Relaxed crystal structures

RbIF (I4/mmm), relaxed in r2SCAN+rVV10:
{"group": "I4/mmm", "cell": {"a": 4.112, "c": 20.874}, "sites": [["Rb", "4e", 0, 0, 0.1791], ["I", "4e", 0, 0, 0.4344], ["F", "4e", 0, 0, 0.3091]]}

RbI2 (P21/c), relaxed in r2SCAN+rVV10:
{"group": "P2_1/c", "cell": {"a": 12.204, "b": 4.956, "c": 9.955, "beta": 102.05}, "sites": [["Rb", "4e", 0.3054, 0.2509, 0.3256], ["I", "4e", 0.3814, 0.7403, 0.0947], ["I", "4e", -0.1131, 0.0925, -0.0279]]}

Rb9I7 (Fm-3m), relaxed in r2SCAN+rVV10:
{"group": "Fm-3m", "cell": {"a": 15.002}, "sites": [["Rb", "4a", 0, 0, 0], ["Rb", "24e", 0.2637, 0, 0], ["Rb", "8c", 0.25, 0.25, 0.25], ["I", "4b", 0.5, 0.5, 0.5], ["I", "24d", 0, 0.25, 0.25]]}

RbI2 (P4/mmm), relaxed in r2SCAN+rVV10:
{"group": "P4/mmm", "cell": {"a": 4.551, "c": 13.724}, "sites": [["Rb", "2h", 0.5, 0.5, 0.1574], ["I", "1a", 0, 0, 0], ["I", "2g", 0, 0, 0.2867], ["I", "1b", 0, 0, 0.5]]}

RbI7 (P21/c), relaxed in r2SCAN+rVV10:
{"group": "P2_1/c", "cell": {"a": 10.346, "b": 8.224, "c": 9.754, "beta": 117.37}, "sites": [["Rb", "2c", 0, 0, 0.5], ["I", "2a", 0, 0, 0], ["I", "4e", 0.1733, 0.1856, 0.2834], ["I", "4e", 0.3991, 0.9468, 0.6907], ["I", "4e", 0.3839, 0.7633, 0.9365]]}

RbI5 (Cc), no spin, relaxed in r2SCAN+rVV10:
{"group": "Cc", "cell": {"a": 15.247, "b": 9.049, "c": 8.94, "beta": 115.84}, "sites": [["Rb", "4a", 0.257, 0.1962, 0.51], ["I", "4a", 0.1938, 0.2233, -0.1147], ["I", "4a", 0.3047, 0.4195, 0.1693], ["I", "4a", 0.0804, 0.0065, 0.6322], ["I", "4a", 0.4208, 0.102, 0.3163], ["I", "4a", 0.4905, 0.8177, 0.4165]]}

RbI5 (Cc), relaxed in r2SCAN+rVV10:
{"group": "Cc", "cell": {"a": 12.934, "b": 7.691, "c": 10.807, "beta": 96.69}, "sites": [["Rb", "4a", 0.257, 0.1959, 0.51], ["I", "4a", 0.1381, 0.2608, -0.0097], ["I", "4a", 0.222, 0.4358, 0.2139], ["I", "4a", 0.0575, 0.0606, 0.7592], ["I", "4a", 0.4051, -0.0575, 0.3026], ["I", "4a", 0.4714, 0.7604, 0.5269]]}

RbI4 (P21/c), no spin, relaxed in r2SCAN+rVV10:
{"group": "P2_1/c", "cell": {"a": 11.148, "b": 8.983, "c": 10.013, "beta": 111.77}, "sites": [["Rb", "4e", 0.3823, 0.5879, 0.7194], ["I", "4e", 0.3794, 0.2161, 0.943], ["I", "4e", 0.2723, 0.0074, 0.6838], ["I", "4e", 0.1758, 0.8431, 0.4243], ["I", "4e", 0.0926, 0.0893, 0.9818]]}

RbI7 (P21/c), no spin, relaxed in r2SCAN+rVV10:
{"group": "P2_1/c", "cell": {"a": 10.498, "b": 8.463, "c": 8.465, "beta": 108.67}, "sites": [["Rb", "2a", 0, 0, 0], ["I", "2c", 0, 0, 0.5], ["I", "4e", 0.2097, 0.1783, 0.7563], ["I", "4e", 0.2628, 0.6713, 0.87], ["I", "4e", 0.4897, 0.1838, 0.6784]]}

RbI7 (Pc), relaxed in r2SCAN+rVV10:
{"group": "Pc", "cell": {"a": 9.467, "b": 8.062, "c": 12.327, "beta": 130.09}, "sites": [["Rb", "2a", 0, 0.2337, 0], ["I", "2a", 0.0856, 0.2545, 0.6056], ["I", "2a", 0.3379, 0.0602, 0.9786], ["I", "2a", 0.3546, 0.4399, 0.6071], ["I", "2a", 0.5512, 0.0582, 0.273], ["I", "2a", 0.611, 0.4484, 0.9329], ["I", "2a", 0.8153, 0.0757, 0.6051], ["I", "2a", 0.8541, 0.416, 0.2304]]}
